Relaxed crystal structures

LiAgGa2Te4 (I-4), relaxed in r2SCAN:
{"group": "I-4", "cell": {"a": 6.37, "c": 11.982}, "sites": [["Li", "2a", 0, 0, 0], ["Ag", "2c", 0, 0.5, 0.25], ["Ga", "2b", 0, 0, 0.5], ["Ga", "2d", 0, 0.5, 0.75], ["Te", "8g", 0.2316, 0.253, 0.6231]]}

Ga4SnSb2Te (I-42m), relaxed in r2SCAN:
{"group": "I-42m", "cell": {"a": 6.161, "c": 12.38}, "sites": [["Ga", "8i", 0.2403, 0.2403, 0.1267], ["Sn", "2a", 0, 0, 0], ["Sb", "4d", 0, 0.5, 0.25], ["Te", "2b", 0, 0, 0.5]]}

Ga3AlP4 (I-42m), relaxed in r2SCAN:
{"group": "I-42m", "cell": {"a": 5.454, "c": 10.908}, "sites": [["Ga", "2a", 0, 0, 0], ["Ga", "4d", 0, 0.5, 0.25], ["Al", "2b", 0, 0, 0.5], ["P", "8i", 0.2502, 0.2502, 0.375]]}

Ga4SnSb2Te (I-4), relaxed in r2SCAN:
{"group": "I-4", "cell": {"a": 6.193, "c": 12.261}, "sites": [["Ga", "8g", 0.2538, 0.2403, 0.1188], ["Sn", "2a", 0, 0, 0], ["Sb", "2b", 0, 0, 0.5], ["Te", "2c", 0, 0.5, 0.25], ["Sb", "2d", 0, 0.5, 0.75]]}
